Relaxed structures from a DFT study of NH on P's site in free-standing monolayer phosphorene

They can include metastable forms and reference structures, such as a clean host or a free molecule. Learned potentials proposed many of the starting structures, and made any amorphous part.

A slab (HNP143, charge -1), relaxed in r2SCAN+rVV10:
145
Lattice="19.7268 0 0 0 27.5215 0 0 0 18" pbc="T T F"
P 0 26.822 7.651
P 1.673 25.465 7.936
P 18.054 25.464 7.934
P 1.612 2.785 8.144
P 18.115 2.786 8.143
P 0.001 4.289 8.147
P 1.657 21.017 8.125
P 18.071 21.017 8.126
P 0.001 22.47 8.066
P 3.295 22.496 8.116
P 16.433 22.496 8.116
P 4.914 25.668 8.122
P 14.815 25.67 8.121
P 3.201 27.065 8.055
P 16.528 27.067 8.054
P 4.895 2.701 8.203
P 14.834 2.702 8.203
P 3.291 4.209 8.194
P 16.437 4.211 8.196
P 1.65 7.32 8.201
P 4.937 7.299 8.229
P 14.791 7.298 8.23
P 18.078 7.319 8.202
P 0 8.785 8.216
P 3.301 8.78 8.223
P 6.587 8.758 8.243
P 13.142 8.758 8.243
P 16.427 8.779 8.223
P 1.645 11.88 8.22
P 4.936 11.879 8.229
P 8.222 11.876 8.237
P 11.506 11.876 8.237
P 14.792 11.879 8.229
P 18.083 11.88 8.22
P 0.001 13.349 8.213
P 3.291 13.348 8.219
P 6.58 13.347 8.229
P 9.864 13.345 8.233
P 13.148 13.347 8.229
P 16.437 13.348 8.219
P 1.646 16.456 8.196
P 4.935 16.458 8.208
P 8.222 16.458 8.216
P 11.506 16.458 8.216
P 14.793 16.458 8.208
P 18.082 16.456 8.196
P 0.001 17.923 8.169
P 3.291 17.926 8.184
P 6.579 17.926 8.201
P 9.864 17.928 8.205
P 13.149 17.926 8.201
P 16.437 17.926 8.183
P 4.94 21.031 8.166
P 14.788 21.031 8.167
P 8.222 21.053 8.182
P 11.506 21.053 8.182
P 6.573 22.515 8.156
P 9.864 22.523 8.169
P 13.155 22.515 8.155
P 8.213 25.684 8.175
P 11.514 25.684 8.175
P 6.551 27.14 8.184
P 13.176 27.141 8.183
P 9.864 27.15 8.22
P 8.21 2.68 8.264
P 11.518 2.68 8.265
P 6.564 4.146 8.253
P 9.864 4.142 8.269
P 13.164 4.146 8.254
P 8.22 7.278 8.251
P 11.508 7.278 8.252
P 9.864 8.744 8.253
H 0.001 0.383 9.36
N 0 1.118 10.141
P 0 23.337 10.145
P 1.616 24.823 10.095
P 18.113 24.824 10.094
P 3.07 0.382 10.153
P 16.659 0.381 10.154
P 18.243 1.984 10.25
P 1.641 20.243 10.242
P 18.087 20.243 10.242
P 3.263 23.348 10.197
P 16.465 23.349 10.197
P 6.554 23.369 10.231
P 9.864 23.369 10.248
P 13.174 23.369 10.231
P 4.898 24.826 10.203
P 8.207 24.829 10.248
P 11.521 24.829 10.247
P 14.83 24.827 10.201
P 6.494 0.385 10.286
P 9.864 0.391 10.33
P 13.232 0.384 10.286
P 4.782 1.814 10.263
P 8.177 1.85 10.344
P 11.551 1.85 10.345
P 14.946 1.813 10.262
P 1.485 1.985 10.251
P 0.001 5.038 10.271
P 3.276 5.008 10.297
P 6.558 4.985 10.336
P 9.864 4.979 10.349
P 13.17 4.984 10.336
P 16.452 5.008 10.299
P 8.213 6.446 10.338
P 11.515 6.445 10.339
P 1.649 6.496 10.292
P 4.925 6.469 10.317
P 14.803 6.469 10.317
P 18.079 6.497 10.293
P 0.001 9.593 10.314
P 3.289 9.592 10.317
P 6.576 9.588 10.329
P 9.864 9.585 10.336
P 13.152 9.588 10.33
P 16.439 9.593 10.317
P 1.645 11.062 10.313
P 4.933 11.061 10.321
P 8.221 11.056 10.328
P 11.507 11.056 10.328
P 14.795 11.061 10.321
P 18.084 11.062 10.313
P 0.001 14.181 10.302
P 3.286 14.181 10.306
P 6.575 14.18 10.314
P 9.864 14.177 10.318
P 13.153 14.18 10.314
P 16.443 14.181 10.306
P 4.931 15.649 10.304
P 8.22 15.648 10.31
P 11.508 15.648 10.31
P 14.798 15.649 10.304
P 1.643 15.652 10.297
P 18.085 15.652 10.297
P 0.001 18.772 10.253
P 3.283 18.77 10.266
P 6.576 18.766 10.283
P 9.864 18.771 10.286
P 13.152 18.766 10.283
P 16.445 18.77 10.266
P 4.932 20.235 10.264
P 8.218 20.238 10.275
P 11.51 20.238 10.275
P 14.796 20.235 10.264

A slab (HNP143, charge -1), relaxed in r2SCAN+rVV10:
145
Lattice="19.7268 0 0 0 27.5215 0 0 0 18" pbc="T T F"
P 0.001 26.901 7.696
P 1.702 25.512 7.852
P 18.026 25.512 7.852
P 1.6 2.792 8.013
P 18.128 2.792 8.013
P 0.001 4.305 8.003
P 1.659 21.015 8.04
P 18.069 21.015 8.04
P 0.001 22.47 7.997
P 3.298 22.492 8.036
P 16.43 22.492 8.036
P 4.926 25.658 8.018
P 14.802 25.658 8.017
P 3.238 27.092 7.966
P 16.49 27.092 7.966
P 4.894 2.706 8.069
P 8.209 2.684 8.113
P 11.519 2.684 8.112
P 14.834 2.706 8.068
P 9.864 4.145 8.109
P 3.286 4.208 8.059
P 6.564 4.151 8.095
P 13.164 4.151 8.094
P 16.442 4.208 8.059
P 1.648 7.313 8.05
P 4.934 7.302 8.069
P 8.219 7.286 8.086
P 11.509 7.286 8.086
P 14.794 7.302 8.069
P 18.08 7.313 8.05
P 0.001 8.779 8.074
P 3.294 8.778 8.075
P 6.583 8.764 8.082
P 9.864 8.753 8.091
P 13.145 8.764 8.083
P 16.434 8.778 8.075
P 1.645 11.881 8.076
P 4.934 11.882 8.082
P 8.222 11.882 8.087
P 11.507 11.882 8.087
P 14.794 11.882 8.083
P 18.083 11.881 8.076
P 16.439 13.35 8.088
P 0.001 13.35 8.086
P 3.289 13.35 8.088
P 6.578 13.351 8.09
P 9.864 13.352 8.092
P 13.15 13.351 8.09
P 1.647 16.459 8.084
P 4.936 16.46 8.092
P 8.222 16.463 8.097
P 11.506 16.463 8.096
P 14.792 16.46 8.092
P 18.081 16.459 8.084
P 0.001 17.926 8.078
P 3.291 17.928 8.085
P 6.578 17.931 8.093
P 9.864 17.934 8.095
P 13.15 17.931 8.093
P 16.437 17.928 8.084
P 4.945 21.032 8.073
P 14.783 21.032 8.072
P 8.224 21.051 8.085
P 11.504 21.051 8.085
P 6.577 22.516 8.061
P 9.864 22.522 8.074
P 13.151 22.516 8.061
P 8.215 25.669 8.071
P 11.513 25.669 8.07
P 6.561 27.131 8.069
P 9.864 27.134 8.095
P 13.166 27.131 8.068
H 0 27.472 9.019
P 3.078 0.429 10.047
P 16.649 0.43 10.048
P 1.623 24.837 9.982
P 18.105 24.837 9.981
P 4.796 1.834 10.133
P 14.931 1.834 10.132
P 0.001 5.04 10.141
P 1.644 20.233 10.145
P 18.084 20.234 10.145
P 0 23.351 10.053
P 3.269 23.365 10.107
P 6.558 23.369 10.138
P 13.17 23.369 10.138
P 16.459 23.365 10.107
P 4.91 24.837 10.106
P 14.818 24.837 10.106
P 6.5 0.402 10.163
P 9.864 0.406 10.192
P 13.228 0.402 10.163
P 8.18 1.862 10.197
P 11.548 1.862 10.197
P 1.477 2.09 10.179
P 18.251 2.091 10.179
P 3.278 5.01 10.163
P 6.56 4.995 10.173
P 9.864 4.99 10.185
P 13.168 4.995 10.173
P 16.45 5.01 10.164
P 1.652 6.497 10.152
P 4.925 6.475 10.156
P 8.214 6.455 10.172
P 11.514 6.455 10.172
P 14.803 6.475 10.156
P 18.077 6.497 10.152
P 0.001 9.586 10.176
P 3.289 9.587 10.172
P 6.577 9.586 10.172
P 9.864 9.584 10.177
P 13.151 9.586 10.173
P 16.439 9.587 10.172
P 1.644 11.056 10.168
P 4.933 11.056 10.171
P 8.221 11.054 10.174
P 11.507 11.054 10.174
P 14.795 11.056 10.171
P 18.084 11.056 10.168
P 0.001 14.169 10.179
P 3.287 14.169 10.18
P 6.576 14.169 10.182
P 9.864 14.17 10.183
P 13.152 14.169 10.182
P 16.441 14.169 10.18
P 1.644 15.639 10.176
P 4.932 15.638 10.181
P 8.22 15.639 10.185
P 11.508 15.639 10.185
P 14.796 15.638 10.181
P 18.084 15.639 10.176
P 0.001 18.763 10.162
P 3.287 18.762 10.17
P 6.578 18.76 10.18
P 9.864 18.764 10.182
P 13.15 18.76 10.18
P 16.441 18.762 10.169
P 4.934 20.231 10.168
P 8.22 20.233 10.177
P 11.509 20.233 10.177
P 14.794 20.231 10.168
P 9.864 23.366 10.154
P 8.211 24.829 10.15
P 11.517 24.83 10.15
N 0.001 1.404 10.304

A slab (HNP143, charge -1, net moment 2 μB), relaxed in r2SCAN+rVV10:
145
Lattice="19.7268 0 0 0 27.5215 0 0 0 18" pbc="T T F"
P 0 26.716 7.61
P 1.688 25.461 8.083
P 18.039 25.461 8.083
P 3.217 27.062 8.137
P 16.511 27.062 8.137
P 4.901 2.687 8.23
P 14.827 2.687 8.23
P 1.618 2.759 8.189
P 18.11 2.759 8.189
P 3.294 4.188 8.206
P 16.434 4.188 8.206
P 0.001 4.26 8.157
P 1.651 7.315 8.189
P 4.938 7.293 8.21
P 8.221 7.271 8.229
P 11.507 7.271 8.229
P 14.79 7.293 8.21
P 18.077 7.315 8.188
P 9.864 8.737 8.222
P 0.001 8.78 8.192
P 3.303 8.774 8.198
P 6.588 8.752 8.212
P 13.14 8.752 8.212
P 16.425 8.774 8.198
P 1.647 11.887 8.194
P 4.938 11.884 8.201
P 8.223 11.881 8.205
P 11.505 11.881 8.205
P 14.79 11.884 8.201
P 18.081 11.887 8.194
P 0.001 13.353 8.198
P 3.294 13.353 8.2
P 6.582 13.352 8.204
P 9.864 13.352 8.206
P 13.146 13.352 8.204
P 16.434 13.353 8.2
P 1.648 16.47 8.197
P 4.94 16.471 8.205
P 8.224 16.475 8.212
P 11.504 16.475 8.212
P 14.787 16.471 8.205
P 18.08 16.47 8.197
P 0.001 17.935 8.204
P 3.295 17.937 8.206
P 6.581 17.944 8.217
P 9.864 17.946 8.218
P 13.147 17.944 8.217
P 16.433 17.937 8.207
P 1.657 21.046 8.185
P 18.071 21.046 8.185
P 4.947 21.053 8.224
P 8.222 21.073 8.235
P 11.506 21.073 8.235
P 14.781 21.053 8.224
P 0.001 22.5 8.212
P 3.3 22.515 8.22
P 6.577 22.538 8.231
P 9.864 22.543 8.241
P 13.151 22.539 8.231
P 16.428 22.515 8.22
P 4.924 25.659 8.212
P 8.215 25.674 8.249
P 11.513 25.674 8.249
P 14.804 25.659 8.212
P 8.21 2.666 8.287
P 11.517 2.666 8.287
P 6.568 4.135 8.258
P 9.864 4.127 8.271
P 13.16 4.135 8.258
P 6.558 27.138 8.251
P 9.864 27.139 8.279
P 13.17 27.138 8.252
H 0.001 0.369 9.42
P 3.093 0.396 10.24
P 16.635 0.396 10.241
N 0.001 1.082 10.174
P 1.615 24.8 10.234
P 18.113 24.8 10.234
P 4.798 1.834 10.313
P 14.93 1.834 10.313
P 1.489 1.971 10.295
P 18.239 1.971 10.295
P 0.001 5.041 10.268
P 3.279 5.019 10.302
P 6.56 4.992 10.34
P 13.168 4.992 10.34
P 16.449 5.019 10.302
P 1.648 6.501 10.285
P 4.93 6.477 10.31
P 8.215 6.452 10.33
P 11.513 6.452 10.33
P 14.798 6.477 10.31
P 18.08 6.501 10.285
P 0.001 9.595 10.29
P 3.292 9.595 10.294
P 6.579 9.589 10.304
P 9.864 9.586 10.312
P 13.149 9.589 10.304
P 16.436 9.595 10.294
P 1.646 11.063 10.289
P 4.938 11.061 10.297
P 8.223 11.056 10.303
P 11.505 11.056 10.303
P 14.79 11.061 10.297
P 18.082 11.063 10.289
P 0.001 14.176 10.294
P 3.29 14.176 10.297
P 6.579 14.175 10.302
P 9.864 14.174 10.305
P 13.149 14.175 10.302
P 16.438 14.176 10.297
P 1.645 15.643 10.291
P 4.935 15.643 10.3
P 8.222 15.644 10.307
P 11.506 15.644 10.307
P 14.793 15.643 10.3
P 18.082 15.643 10.291
P 0.001 18.761 10.298
P 3.29 18.758 10.303
P 6.581 18.757 10.319
P 9.864 18.765 10.32
P 13.147 18.757 10.319
P 16.438 18.758 10.303
P 1.646 20.225 10.285
P 4.935 20.225 10.317
P 8.22 20.233 10.327
P 11.508 20.233 10.327
P 14.792 20.225 10.317
P 18.082 20.225 10.285
P 0.001 23.314 10.303
P 3.281 23.352 10.311
P 6.563 23.369 10.326
P 9.864 23.371 10.337
P 13.165 23.369 10.326
P 16.447 23.352 10.311
P 4.913 24.835 10.31
P 8.212 24.835 10.338
P 11.516 24.835 10.338
P 14.815 24.835 10.31
P 6.505 0.396 10.355
P 9.864 0.405 10.39
P 13.223 0.396 10.355
P 8.183 1.866 10.388
P 11.545 1.866 10.388
P 9.864 4.987 10.351

A slab (HNP143, charge -1), relaxed in HSE06:
145
Lattice="19.7035 0 0 0 27.4992 0 0 0 18" pbc="T T F"
P 0 26.775 7.647
P 1.678 25.423 7.921
P 18.026 25.422 7.921
P 3.188 27.036 8.048
P 16.516 27.036 8.048
P 1.612 2.802 8.147
P 18.091 2.802 8.147
P 1.656 20.992 8.134
P 18.048 20.992 8.134
P 0 22.446 8.07
P 3.294 22.468 8.119
P 16.41 22.468 8.119
P 4.904 25.648 8.119
P 14.8 25.648 8.119
P 4.888 2.71 8.201
P 14.816 2.71 8.201
P 3.29 4.222 8.205
P 16.413 4.222 8.205
P 0 4.304 8.158
P 1.648 7.319 8.23
P 18.056 7.319 8.23
P 0 8.783 8.249
P 0 13.338 8.25
P 1.644 16.437 8.224
P 4.929 16.438 8.233
P 8.212 16.437 8.239
P 11.492 16.437 8.239
P 14.775 16.438 8.234
P 18.06 16.437 8.224
P 0 17.904 8.193
P 3.287 17.905 8.205
P 6.571 17.905 8.219
P 9.852 17.906 8.221
P 13.132 17.905 8.219
P 16.417 17.905 8.205
P 4.937 21.003 8.174
P 8.212 21.028 8.187
P 11.492 21.028 8.187
P 14.767 21.003 8.174
P 6.565 22.487 8.154
P 9.852 22.497 8.169
P 13.139 22.487 8.155
P 8.202 25.662 8.167
P 11.502 25.662 8.167
P 6.541 27.118 8.178
P 9.852 27.127 8.211
P 13.163 27.118 8.178
P 8.199 2.684 8.263
P 11.505 2.684 8.263
P 9.852 4.144 8.273
P 6.556 4.151 8.26
P 13.148 4.151 8.26
P 4.931 7.3 8.252
P 8.21 7.279 8.271
P 11.494 7.279 8.271
P 14.773 7.3 8.253
P 9.852 8.745 8.279
P 3.297 8.779 8.254
P 6.579 8.759 8.27
P 13.125 8.759 8.27
P 16.407 8.779 8.254
P 1.643 11.87 8.257
P 4.929 11.869 8.264
P 8.211 11.866 8.268
P 11.492 11.866 8.269
P 14.775 11.869 8.264
P 18.061 11.87 8.257
P 3.287 13.337 8.254
P 6.571 13.336 8.261
P 9.852 13.334 8.263
P 13.132 13.336 8.261
P 16.417 13.337 8.254
H 0 0.402 9.369
P 3.06 0.384 10.135
P 16.644 0.384 10.135
N 0 1.144 10.127
P 0 23.314 10.13
P 1.618 24.798 10.069
P 18.086 24.798 10.069
P 4.773 1.81 10.243
P 14.931 1.81 10.243
P 1.486 1.994 10.238
P 18.218 1.994 10.238
P 1.64 20.23 10.239
P 18.064 20.23 10.239
P 3.262 23.324 10.185
P 6.547 23.349 10.215
P 13.156 23.349 10.215
P 16.442 23.324 10.185
P 9.852 23.35 10.231
P 4.892 24.803 10.188
P 8.197 24.809 10.228
P 11.506 24.809 10.228
P 14.812 24.803 10.188
P 6.485 0.384 10.268
P 9.852 0.389 10.308
P 13.219 0.383 10.268
P 8.167 1.846 10.327
P 11.537 1.846 10.328
P 0 5.032 10.272
P 3.276 5.005 10.3
P 6.551 4.979 10.334
P 9.852 4.972 10.345
P 13.153 4.979 10.334
P 16.428 5.005 10.3
P 8.205 6.438 10.341
P 11.499 6.438 10.341
P 1.648 6.49 10.304
P 4.923 6.465 10.324
P 14.781 6.465 10.324
P 18.056 6.49 10.304
P 0 9.584 10.335
P 3.286 9.584 10.338
P 6.569 9.58 10.347
P 13.135 9.58 10.347
P 16.418 9.584 10.338
P 8.212 11.048 10.347
P 11.492 11.048 10.347
P 1.643 11.053 10.336
P 4.929 11.052 10.342
P 14.775 11.052 10.342
P 18.061 11.053 10.336
P 0 14.172 10.323
P 3.282 14.171 10.327
P 6.568 14.169 10.333
P 9.852 14.167 10.336
P 13.136 14.169 10.333
P 16.422 14.171 10.327
P 1.641 15.642 10.313
P 4.926 15.639 10.319
P 8.211 15.637 10.324
P 11.493 15.637 10.324
P 14.778 15.639 10.319
P 18.062 15.642 10.313
P 6.57 18.75 10.286
P 13.134 18.75 10.286
P 0 18.759 10.258
P 3.28 18.757 10.27
P 9.852 18.756 10.286
P 16.424 18.757 10.27
P 4.928 20.22 10.263
P 8.209 20.223 10.271
P 11.495 20.223 10.271
P 14.776 20.22 10.263
P 9.852 9.577 10.353

A slab (HNP143, charge -1), relaxed in HSE06:
145
Lattice="19.7035 0 0 0 27.4992 0 0 0 18" pbc="T T F"
P 16.349 26.915 7.646
P 18.004 25.445 7.728
P 14.683 25.483 7.74
P 13.091 27.006 7.742
P 11.532 2.736 7.805
P 14.831 2.725 7.791
P 18.136 2.688 7.835
P 13.185 4.197 7.846
P 11.424 25.569 7.803
P 9.803 27.057 7.814
P 19.516 27.058 7.829
P 4.966 2.748 7.946
P 8.244 2.749 7.87
P 3.338 4.241 7.948
P 6.601 4.213 7.922
P 9.892 4.209 7.863
P 16.504 4.153 7.903
P 4.972 7.318 7.943
P 8.246 7.329 7.919
P 11.533 7.313 7.923
P 14.821 7.292 7.937
P 6.606 8.803 7.945
P 9.895 8.787 7.945
P 9.827 17.906 7.949
P 13.116 17.903 7.942
P 16.407 17.907 7.941
P 1.625 21.041 7.933
P 8.144 21.026 7.923
P 11.433 20.984 7.9
P 14.733 20.973 7.889
P 18.044 21.012 7.903
P 4.87 21.059 7.947
P 13.084 22.439 7.853
P 16.371 22.447 7.86
P 3.239 22.539 7.94
P 6.517 22.515 7.922
P 9.803 22.471 7.882
P 19.679 22.496 7.904
P 8.138 25.609 7.862
P 6.527 27.116 7.898
P 0.084 4.141 8
P 1.673 7.266 7.982
P 18.095 7.277 7.968
P 0.035 8.741 7.982
P 3.301 8.754 7.974
P 13.184 8.767 7.952
P 16.462 8.756 7.964
P 1.651 11.862 7.981
P 4.933 11.867 7.976
P 8.223 11.877 7.971
P 11.508 11.879 7.967
P 14.791 11.874 7.971
P 18.074 11.866 7.977
P 0.011 13.333 7.981
P 3.289 13.333 7.981
P 6.573 13.338 7.977
P 9.862 13.346 7.972
P 13.149 13.345 7.972
P 16.434 13.338 7.976
P 1.631 16.445 7.968
P 4.907 16.443 7.97
P 8.185 16.441 7.965
P 11.473 16.438 7.959
P 14.765 16.439 7.956
P 18.054 16.442 7.96
P 3.269 17.915 7.96
P 6.545 17.913 7.956
P 19.693 17.913 7.951
P 1.579 25.742 7.99
P 4.814 25.728 7.976
P 3.2 27.232 8.101
P 1.746 2.722 8.241
N 19.265 0.264 9.377
P 16.383 0.255 9.709
P 13.154 0.359 9.809
H 0.451 0.533 9.839
P 18.169 1.519 9.763
P 14.825 1.785 9.81
P 9.888 0.406 9.879
P 11.544 1.845 9.852
P 8.28 1.892 9.93
P 13.175 4.962 9.945
P 9.805 23.329 9.942
P 13.081 23.302 9.911
P 16.357 23.303 9.917
P 8.173 24.811 9.947
P 11.454 24.784 9.895
P 14.717 24.768 9.856
P 17.983 24.785 9.858
P 6.63 0.449 9.958
P 5.015 1.923 10.025
P 16.462 4.947 9.998
P 3.367 5.007 10.033
P 6.619 5.028 10.001
P 9.896 4.996 9.953
P 11.547 6.446 9.98
P 14.821 6.418 9.995
P 18.081 6.442 10.041
P 4.984 6.508 10.016
P 8.269 6.48 9.984
P 6.6 9.583 10.035
P 9.88 9.582 10.032
P 13.162 9.575 10.035
P 16.44 9.571 10.045
P 11.522 11.047 10.04
P 14.802 11.044 10.044
P 8.239 11.054 10.046
P 9.85 14.165 10.049
P 13.135 14.168 10.048
P 1.639 15.632 10.049
P 8.203 15.631 10.046
P 11.49 15.636 10.042
P 14.776 15.637 10.04
P 18.06 15.636 10.043
P 9.814 18.747 10.017
P 13.104 18.74 10.011
P 3.256 18.759 10.03
P 6.533 18.758 10.025
P 16.396 18.751 10.008
P 19.679 18.759 10.019
P 1.615 20.229 10.014
P 4.893 20.231 10.024
P 8.176 20.223 10.007
P 11.46 20.21 9.993
P 14.744 20.211 9.986
P 18.034 20.225 9.992
P 19.639 23.338 9.968
P 3.221 23.39 10.012
P 6.515 23.361 9.989
P 1.551 24.841 10.027
P 4.88 24.846 10.025
P 0.019 4.97 10.062
P 1.681 6.436 10.056
P 0.021 9.566 10.059
P 3.307 9.568 10.054
P 1.662 11.036 10.057
P 4.946 11.041 10.05
P 18.083 11.037 10.053
P 3.28 14.161 10.057
P 6.564 14.16 10.054
P 16.419 14.167 10.05
P 19.701 14.164 10.055
P 4.921 15.63 10.051
P 3.295 0.584 10.192
P 1.802 2.155 10.354

A slab (HNP143, charge -2, net moment 1 μB), relaxed in r2SCAN+rVV10:
145
Lattice="19.7268 0 0 0 27.5215 0 0 0 18" pbc="T T F"
P 18.139 25.604 7.226
P 16.502 27.086 7.191
P 0.007 22.504 7.322
P 1.63 25.598 7.267
P 14.829 25.664 7.349
P 11.514 2.721 7.446
P 14.791 2.765 7.371
P 13.134 4.219 7.442
P 0 13.339 7.44
P 3.291 13.338 7.44
P 6.579 13.337 7.44
P 9.863 13.335 7.441
P 13.147 13.337 7.441
P 16.436 13.337 7.442
P 8.225 16.449 7.414
P 11.507 16.448 7.413
P 1.65 16.456 7.415
P 4.937 16.456 7.417
P 14.796 16.454 7.415
P 18.085 16.456 7.414
P 0.004 17.924 7.392
P 3.294 17.926 7.401
P 6.585 17.92 7.404
P 9.866 17.919 7.399
P 13.149 17.919 7.4
P 16.44 17.924 7.397
P 1.654 21.041 7.373
P 4.948 21.034 7.381
P 14.791 21.031 7.368
P 18.088 21.037 7.365
P 8.228 21.053 7.386
P 11.512 21.055 7.383
P 3.304 22.505 7.379
P 6.582 22.517 7.377
P 9.87 22.523 7.379
P 13.161 22.516 7.364
P 16.437 22.499 7.356
P 4.912 25.675 7.411
P 8.22 25.674 7.401
P 11.517 25.674 7.379
P 3.234 27.105 7.369
P 6.564 27.132 7.433
P 9.869 27.142 7.416
P 13.183 27.126 7.375
P 18.064 2.62 7.489
P 1.607 2.738 7.497
P 4.897 2.703 7.474
P 8.206 2.698 7.481
P 19.648 4.144 7.533
P 3.278 4.205 7.463
P 6.554 4.157 7.49
P 9.85 4.167 7.479
P 16.482 4.177 7.475
P 1.635 7.285 7.48
P 4.938 7.295 7.471
P 8.216 7.287 7.476
P 11.499 7.286 7.485
P 14.793 7.282 7.491
P 18.076 7.289 7.495
P 13.147 8.748 7.481
P 3.284 8.753 7.468
P 6.581 8.765 7.467
P 9.859 8.755 7.477
P 16.43 8.757 7.478
P 19.72 8.758 7.476
P 1.645 11.871 7.455
P 4.934 11.87 7.451
P 8.221 11.867 7.454
P 11.505 11.866 7.453
P 14.791 11.869 7.456
P 18.081 11.871 7.457
P 0.021 27.033 7.474
N 17.998 1.661 8.954
P 16.699 0.531 9.228
P 14.901 1.877 9.408
P 16.453 23.33 9.444
P 19.719 23.383 9.397
P 1.655 24.823 9.379
P 14.835 24.822 9.444
P 18.071 24.843 9.35
P 3.14 0.385 9.485
P 6.545 0.391 9.537
P 9.89 0.405 9.527
P 13.244 0.401 9.471
P 11.564 1.863 9.531
P 0.002 14.183 9.527
P 3.291 14.181 9.529
P 6.578 14.178 9.533
P 9.865 14.175 9.536
P 13.15 14.179 9.532
P 16.439 14.183 9.529
P 4.936 15.648 9.521
P 8.224 15.644 9.522
P 11.506 15.646 9.522
P 14.793 15.649 9.519
P 1.647 15.651 9.519
P 18.084 15.651 9.518
P 0.003 18.769 9.48
P 3.292 18.77 9.49
P 6.586 18.76 9.495
P 9.87 18.764 9.491
P 13.153 18.762 9.489
P 16.444 18.771 9.483
P 1.646 20.239 9.48
P 4.944 20.23 9.481
P 8.227 20.23 9.486
P 11.512 20.233 9.483
P 14.794 20.233 9.471
P 18.089 20.24 9.474
P 3.285 23.319 9.473
P 6.579 23.35 9.47
P 9.879 23.359 9.471
P 13.176 23.37 9.45
P 4.919 24.798 9.487
P 8.225 24.817 9.481
P 11.525 24.826 9.463
P 4.846 1.82 9.55
P 8.212 1.861 9.568
P 1.657 2.055 9.595
P 3.287 5.004 9.562
P 6.562 4.995 9.581
P 9.855 4.989 9.578
P 13.146 4.985 9.558
P 16.44 4.983 9.572
P 19.708 5.015 9.603
P 1.641 6.473 9.575
P 4.928 6.476 9.567
P 8.212 6.458 9.576
P 11.501 6.456 9.582
P 14.79 6.453 9.584
P 18.063 6.481 9.591
P 0 9.594 9.564
P 3.287 9.589 9.56
P 6.577 9.591 9.565
P 9.86 9.592 9.573
P 13.147 9.59 9.573
P 16.433 9.595 9.566
P 1.646 11.062 9.555
P 4.931 11.058 9.554
P 8.218 11.063 9.562
P 11.504 11.059 9.561
P 14.788 11.063 9.56
P 18.08 11.062 9.557
P 19.326 1.283 10.086
H 19.171 2.51 10.809

A slab (HNP143, charge -2, net moment 1 μB), relaxed in r2SCAN+rVV10:
145
Lattice="19.7268 0 0 0 27.5215 0 0 0 18" pbc="T T F"
P 1.646 25.56 7.539
P 18.119 25.564 7.504
P 0.021 26.987 7.526
P 16.519 27.089 7.513
P 0.005 22.496 7.64
P 11.51 2.718 7.741
P 14.788 2.757 7.656
P 3.278 4.195 7.743
P 13.132 4.213 7.729
P 16.48 4.171 7.742
P 0.003 17.928 7.741
P 1.656 21.04 7.708
P 4.944 21.041 7.729
P 14.793 21.039 7.719
P 18.083 21.036 7.702
P 8.225 21.06 7.736
P 11.514 21.062 7.734
P 3.3 22.51 7.705
P 6.578 22.523 7.717
P 9.869 22.528 7.721
P 13.162 22.523 7.707
P 16.439 22.505 7.687
P 4.907 25.686 7.719
P 8.217 25.675 7.715
P 11.519 25.677 7.697
P 14.834 25.682 7.668
P 3.218 27.104 7.666
P 6.562 27.139 7.736
P 9.867 27.142 7.724
P 13.181 27.137 7.685
P 18.071 2.617 7.752
P 1.597 2.731 7.787
P 4.897 2.695 7.762
P 8.203 2.695 7.778
P 6.551 4.154 7.781
P 9.847 4.165 7.771
P 19.649 4.151 7.773
P 1.63 7.279 7.8
P 4.936 7.3 7.777
P 8.213 7.294 7.781
P 11.499 7.293 7.79
P 14.792 7.287 7.794
P 18.075 7.288 7.809
P 3.275 8.75 7.793
P 6.578 8.773 7.783
P 9.858 8.762 7.793
P 13.147 8.756 7.798
P 16.433 8.758 7.799
P 19.72 8.755 7.798
P 1.643 11.876 7.795
P 4.931 11.875 7.791
P 8.219 11.874 7.793
P 11.505 11.874 7.793
P 14.791 11.875 7.797
P 18.08 11.876 7.797
P -0.001 13.343 7.786
P 3.288 13.344 7.786
P 6.576 13.342 7.787
P 9.862 13.342 7.788
P 13.147 13.343 7.789
P 16.436 13.343 7.788
P 1.648 16.462 7.768
P 4.936 16.463 7.772
P 8.223 16.458 7.771
P 11.506 16.457 7.771
P 14.794 16.461 7.771
P 18.084 16.461 7.767
P 3.292 17.931 7.754
P 6.582 17.928 7.761
P 9.865 17.927 7.758
P 13.149 17.927 7.759
P 16.439 17.929 7.751
N 18.007 1.71 9.243
P 16.722 0.569 9.539
P 14.9 1.891 9.703
P 19.721 23.388 9.716
P 1.637 24.845 9.68
P 18.088 24.86 9.658
P 3.109 0.412 9.781
P 6.539 0.396 9.838
P 9.887 0.414 9.832
P 13.243 0.414 9.778
P 4.837 1.822 9.842
P 11.56 1.874 9.831
P 3.294 4.986 9.848
P 13.144 4.975 9.846
P 16.437 4.959 9.846
P 0.002 18.78 9.829
P 3.288 18.781 9.841
P 9.869 18.777 9.848
P 13.153 18.774 9.847
P 16.445 18.781 9.836
P 4.94 20.242 9.832
P 8.225 20.244 9.838
P 11.512 20.245 9.836
P 14.796 20.245 9.824
P 1.643 20.251 9.824
P 18.089 20.252 9.82
P 3.274 23.352 9.793
P 6.572 23.373 9.802
P 9.877 23.38 9.806
P 13.18 23.392 9.786
P 16.462 23.361 9.769
P 4.913 24.826 9.8
P 8.221 24.837 9.803
P 11.526 24.847 9.787
P 14.838 24.848 9.764
P 8.206 1.868 9.869
P 1.653 2.129 9.911
P 6.56 4.988 9.874
P 9.854 4.985 9.871
P 19.7 4.968 9.862
P 1.633 6.435 9.886
P 11.502 6.449 9.88
P 14.794 6.436 9.877
P 18.064 6.448 9.895
P 4.924 6.467 9.865
P 8.209 6.453 9.875
P 3.284 9.579 9.889
P 6.574 9.583 9.886
P 9.858 9.583 9.895
P 13.146 9.582 9.895
P 16.432 9.586 9.893
P 19.725 9.584 9.89
P 4.928 11.049 9.888
P 1.643 11.052 9.892
P 8.216 11.054 9.895
P 11.502 11.051 9.895
P 14.788 11.054 9.895
P 18.08 11.052 9.893
P 0 14.184 9.876
P 3.288 14.182 9.878
P 6.576 14.178 9.882
P 9.864 14.175 9.886
P 13.149 14.18 9.883
P 16.439 14.183 9.878
P 4.934 15.649 9.874
P 8.222 15.645 9.876
P 11.505 15.647 9.876
P 14.793 15.649 9.873
P 1.645 15.652 9.871
P 18.083 15.653 9.871
P 6.583 18.772 9.851
H 19.57 0.111 10.174
P 19.266 1.475 10.496
